Relaxed structures: Cmcm CaSO4(100) on P63/mmc InSe(0001)

2 cells of CaSO4(100) on 6 of InSe(0001), with [001] along [1-100]; the film is strained by +0.0% and −2.3% in the plane and +0.9% along its normal. The learned potential PET-MAD placed the film on the substrate, for up to three pairs of terminations. DFT then relaxed up to 6 Å on each side of the interface, with the rest of the substrate held and the rest of the film rigid, and the same atoms of each slab alone.

The interface (24 Ca, 36 In, 96 O, 24 S and 36 Se atoms), relaxed in r2SCAN+rVV10:
216
Lattice="0 6.9726 0 -12.0769 0 0 0 0 57.6" pbc="T T F"
Se -12.07 2.33 6.517
Se -8.045 2.33 6.517
Se -4.019 2.33 6.517
Se -10.058 5.816 6.517
Se -6.032 5.816 6.517
Se -2.006 5.816 6.517
In -10.058 1.17 7.787
In -6.033 1.17 7.787
In -2.007 1.17 7.787
In -12.071 4.656 7.787
In -8.045 4.656 7.787
In -4.02 4.656 7.787
In -10.064 1.162 10.584
In -6.038 1.162 10.584
In -2.013 1.162 10.584
In -8.051 4.648 10.584
In -4.026 4.648 10.584
In 0 4.648 10.584
Se -8.051 2.324 11.852
Se -4.026 2.324 11.852
Se 0 2.324 11.852
Se -10.064 5.81 11.852
Se -6.038 5.81 11.852
Se -2.013 5.81 11.852
Se -10.064 1.162 14.981
Se -6.038 1.162 14.981
Se -2.013 1.162 14.981
Se -8.051 4.648 14.981
Se -4.026 4.648 14.981
Se 0 4.648 14.981
In -8.051 2.324 16.249
In -4.026 2.324 16.249
In 0 2.324 16.249
In -10.064 5.81 16.249
In -6.038 5.81 16.249
In -2.013 5.81 16.249
In -8.051 2.324 19.04
In -4.026 2.324 19.04
In 0 2.324 19.04
In -10.064 5.81 19.04
In -6.038 5.81 19.04
In -2.013 5.81 19.04
Se -10.064 1.162 20.307
Se -6.038 1.162 20.307
Se -2.013 1.162 20.307
Se -8.051 4.648 20.307
Se -4.026 4.648 20.307
Se 0 4.648 20.307
Se -8.051 2.324 23.436
Se -4.026 2.324 23.436
Se 0 2.324 23.436
Se -10.064 5.81 23.436
Se -6.038 5.81 23.436
Se -2.013 5.81 23.436
In -10.068 1.16 24.69
In -6.035 1.157 24.692
In -2.013 1.171 24.716
In -12.073 4.646 24.689
In -4.029 4.644 24.693
In -8.052 4.657 24.716
In -6.037 1.146 27.47
In -10.072 1.158 27.466
In -2.012 1.168 27.516
In -12.073 4.644 27.464
In -4.031 4.633 27.473
In -8.056 4.654 27.516
Se -8.052 2.309 28.701
Se -2.013 5.795 28.701
Se -12.057 2.333 28.769
Se -4.051 2.314 28.77
Se -10.089 5.818 28.767
Se -6.019 5.801 28.772
O -8.159 0.428 31.239
O -2.121 0.672 31.242
O -1.969 3.914 31.238
O -8.007 4.159 31.241
O -6.293 1.7 32.181
O -9.872 2.88 32.179
O -3.835 5.187 32.18
O -0.256 6.366 32.18
S -7.191 0.522 32.324
S -1.152 0.573 32.327
S -2.937 4.008 32.323
S -8.976 4.059 32.325
O -0.227 1.735 32.368
O -3.861 2.845 32.363
O -9.9 5.222 32.366
O -6.268 6.331 32.365
Ca -4.142 0.532 32.459
Ca -10.179 0.562 32.459
Ca -12.025 4.048 32.457
Ca -5.986 4.019 32.458
O -1.917 0.484 33.604
O -7.956 0.609 33.602
O -8.211 3.97 33.602
O -2.171 4.094 33.6
O -11.078 0.528 34.693
O -5.04 0.555 34.693
O -11.126 4.013 34.691
O -5.088 4.04 34.691
S -10.217 0.534 35.897
Ca -7.207 0.545 35.88
S -4.178 0.546 35.897
Ca -1.168 0.536 35.881
O -9.338 1.72 35.897
O -3.294 1.728 35.904
O -6.828 2.847 35.894
O -0.796 2.839 35.901
S -11.988 4.021 35.895
Ca -8.96 4.022 35.879
S -5.949 4.033 35.895
Ca -2.921 4.031 35.878
O -6.835 5.214 35.901
O -0.79 5.206 35.894
O -9.331 6.326 35.902
O -3.299 6.333 35.896
O -11.103 0.539 37.08
O -5.064 0.539 37.08
O -11.102 4.027 37.077
O -5.064 4.027 37.077
O -8.082 0.539 38.211
O -2.044 0.539 38.211
O -8.082 4.027 38.209
O -2.044 4.027 38.209
Ca -10.234 0.538 39.398
S -7.206 0.539 39.398
Ca -4.196 0.538 39.398
S -1.167 0.539 39.398
O -6.311 1.714 39.4
O -0.272 1.714 39.4
O -9.854 2.851 39.398
O -3.816 2.851 39.398
Ca -11.969 4.027 39.396
S -8.96 4.026 39.396
Ca -5.931 4.027 39.396
S -2.922 4.026 39.396
O -9.854 5.201 39.393
O -3.815 5.201 39.393
O -6.311 6.337 39.395
O -0.273 6.337 39.395
O -8.083 0.539 40.585
O -2.045 0.539 40.585
O -8.083 4.027 40.583
O -2.044 4.027 40.583
O -11.102 0.539 41.716
O -5.063 0.539 41.716
O -11.101 4.027 41.715
O -5.063 4.027 41.715
S -10.225 0.539 42.904
Ca -7.215 0.538 42.904
S -4.186 0.539 42.904
Ca -1.177 0.538 42.904
O -9.33 1.714 42.906
O -3.292 1.714 42.906
O -6.835 2.851 42.904
O -0.796 2.851 42.904
S -11.979 4.026 42.901
Ca -8.95 4.027 42.901
S -5.941 4.026 42.901
Ca -2.911 4.027 42.901
O -6.835 5.201 42.898
O -0.796 5.201 42.898
O -9.331 6.337 42.901
O -3.292 6.337 42.901
O -11.103 0.539 44.091
O -5.064 0.539 44.091
O -11.102 4.027 44.089
O -5.064 4.027 44.089
O -8.082 0.539 45.222
O -2.044 0.539 45.222
O -8.082 4.027 45.221
O -2.044 4.027 45.221
Ca -10.233 0.541 46.427
S -7.204 0.541 46.407
Ca -4.195 0.541 46.427
S -1.165 0.541 46.407
O -6.322 1.725 46.411
O -0.284 1.725 46.411
O -9.842 2.843 46.41
O -3.803 2.843 46.41
Ca -11.971 4.028 46.423
S -8.961 4.028 46.405
Ca -5.932 4.028 46.423
S -2.923 4.028 46.405
O -9.843 5.212 46.407
O -3.804 5.212 46.407
O -6.321 6.33 46.409
O -0.283 6.33 46.409
O -8.069 0.539 47.606
O -2.03 0.539 47.606
O -8.095 4.029 47.604
O -2.057 4.029 47.604
O -10.968 0.542 48.716
O -4.93 0.542 48.716
O -11.233 4.029 48.712
O -5.194 4.029 48.712
Ca -7.155 0.544 49.817
Ca -1.116 0.544 49.817
Ca -9.012 4.031 49.817
Ca -2.974 4.031 49.817
S -10.215 0.545 50.006
S -4.176 0.545 50.006
S -11.989 4.031 50
S -5.95 4.031 50
O -9.299 1.717 50.056
O -3.261 1.717 50.056
O -6.864 2.858 50.054
O -0.826 2.858 50.054
O -6.865 5.203 50.05
O -0.826 5.203 50.05
O -9.299 6.345 50.059
O -3.261 6.345 50.059
O -11.188 0.545 51.087
O -5.15 0.545 51.087
O -11.015 4.032 51.083
O -4.977 4.032 51.083

The strained slab of Cmcm CaSO4(100) alone (24 Ca, 96 O and 24 S atoms), relaxed in r2SCAN+rVV10:
144
Lattice="0 6.9726 0 -12.0769 0 0 0 0 33.6" pbc="T T F"
O -8.162 0.536 6.867
O -2.123 0.536 6.866
O -8.007 4.023 6.866
O -1.968 4.023 6.866
O -6.278 1.709 7.901
O -0.239 1.709 7.901
O -9.891 2.849 7.899
O -3.852 2.849 7.899
O -9.89 5.195 7.901
O -3.852 5.195 7.901
O -6.277 6.335 7.9
O -0.239 6.335 7.9
S -7.192 0.535 7.951
S -1.153 0.535 7.951
S -8.976 4.022 7.95
S -2.938 4.022 7.95
Ca -10.172 0.536 8.125
Ca -4.134 0.535 8.125
Ca -12.034 4.022 8.124
Ca -5.996 4.022 8.124
O -7.949 0.535 9.239
O -1.911 0.535 9.239
O -8.219 4.021 9.238
O -2.181 4.021 9.238
O -11.083 0.532 10.344
O -5.044 0.532 10.344
O -11.123 4.019 10.342
O -5.085 4.019 10.342
S -10.219 0.532 11.546
Ca -7.209 0.532 11.524
S -4.181 0.532 11.546
Ca -1.171 0.532 11.524
O -9.337 1.716 11.546
O -3.299 1.716 11.546
O -6.83 2.835 11.543
O -0.792 2.835 11.543
S -11.986 4.019 11.544
Ca -8.958 4.019 11.523
S -5.948 4.019 11.544
Ca -2.92 4.019 11.523
O -6.831 5.202 11.544
O -0.792 5.202 11.544
O -9.336 6.321 11.544
O -3.298 6.321 11.544
O -11.103 0.531 12.729
O -5.065 0.531 12.729
O -11.103 4.019 12.727
O -5.064 4.019 12.727
O -8.083 0.531 13.86
O -2.045 0.531 13.86
O -8.083 4.018 13.859
O -2.044 4.018 13.859
Ca -10.235 0.53 15.048
S -7.206 0.531 15.048
Ca -4.196 0.53 15.048
S -1.168 0.531 15.048
O -6.312 1.706 15.05
O -0.273 1.706 15.05
O -9.855 2.842 15.048
O -3.816 2.842 15.048
Ca -11.97 4.018 15.046
S -8.961 4.018 15.045
Ca -5.931 4.018 15.046
S -2.922 4.018 15.045
O -9.855 5.193 15.043
O -3.816 5.193 15.043
O -6.312 6.329 15.045
O -0.273 6.329 15.045
O -8.084 0.531 16.235
O -2.046 0.531 16.235
O -8.083 4.019 16.233
O -2.045 4.019 16.233
O -11.102 0.531 17.366
O -5.064 0.531 17.366
O -11.102 4.018 17.365
O -5.063 4.018 17.365
O -6.835 5.193 18.548
O -0.797 5.193 18.548
S -10.226 0.531 18.554
Ca -7.216 0.53 18.553
S -4.187 0.531 18.554
Ca -1.177 0.53 18.553
O -9.331 1.706 18.555
O -3.292 1.706 18.555
O -6.835 2.842 18.554
O -0.797 2.842 18.554
S -11.98 4.018 18.551
Ca -8.95 4.018 18.551
S -5.942 4.018 18.551
Ca -2.912 4.018 18.551
O -9.331 6.329 18.551
O -3.293 6.329 18.551
O -11.103 0.531 19.741
O -5.065 0.531 19.741
O -11.103 4.019 19.738
O -5.064 4.019 19.738
O -8.083 0.531 20.872
O -2.045 0.531 20.872
O -8.083 4.018 20.87
O -2.044 4.018 20.87
Ca -10.234 0.533 22.077
S -7.204 0.532 22.056
Ca -4.195 0.533 22.077
S -1.166 0.532 22.056
O -6.323 1.716 22.06
O -0.284 1.716 22.06
O -9.842 2.835 22.06
O -3.804 2.835 22.06
Ca -11.971 4.02 22.073
S -8.961 4.019 22.055
Ca -5.933 4.02 22.073
S -2.923 4.019 22.055
O -9.843 5.203 22.056
O -3.805 5.203 22.056
O -6.322 6.321 22.059
O -0.283 6.321 22.059
O -8.069 0.531 23.256
O -2.031 0.531 23.256
O -8.096 4.021 23.254
O -2.058 4.021 23.254
O -10.969 0.534 24.366
O -4.931 0.534 24.366
O -11.233 4.02 24.362
O -5.195 4.02 24.362
Ca -7.155 0.536 25.467
Ca -1.117 0.536 25.467
Ca -9.013 4.023 25.466
Ca -2.975 4.023 25.466
S -10.215 0.537 25.655
S -4.177 0.537 25.655
O -9.3 1.709 25.706
O -3.261 1.709 25.706
O -6.865 2.85 25.704
O -0.826 2.85 25.704
S -11.989 4.022 25.65
S -5.951 4.022 25.65
O -6.865 5.195 25.7
O -0.827 5.195 25.7
O -9.3 6.337 25.709
O -3.262 6.337 25.709
O -11.189 0.537 26.737
O -5.15 0.537 26.737
O -11.016 4.024 26.733
O -4.977 4.024 26.733
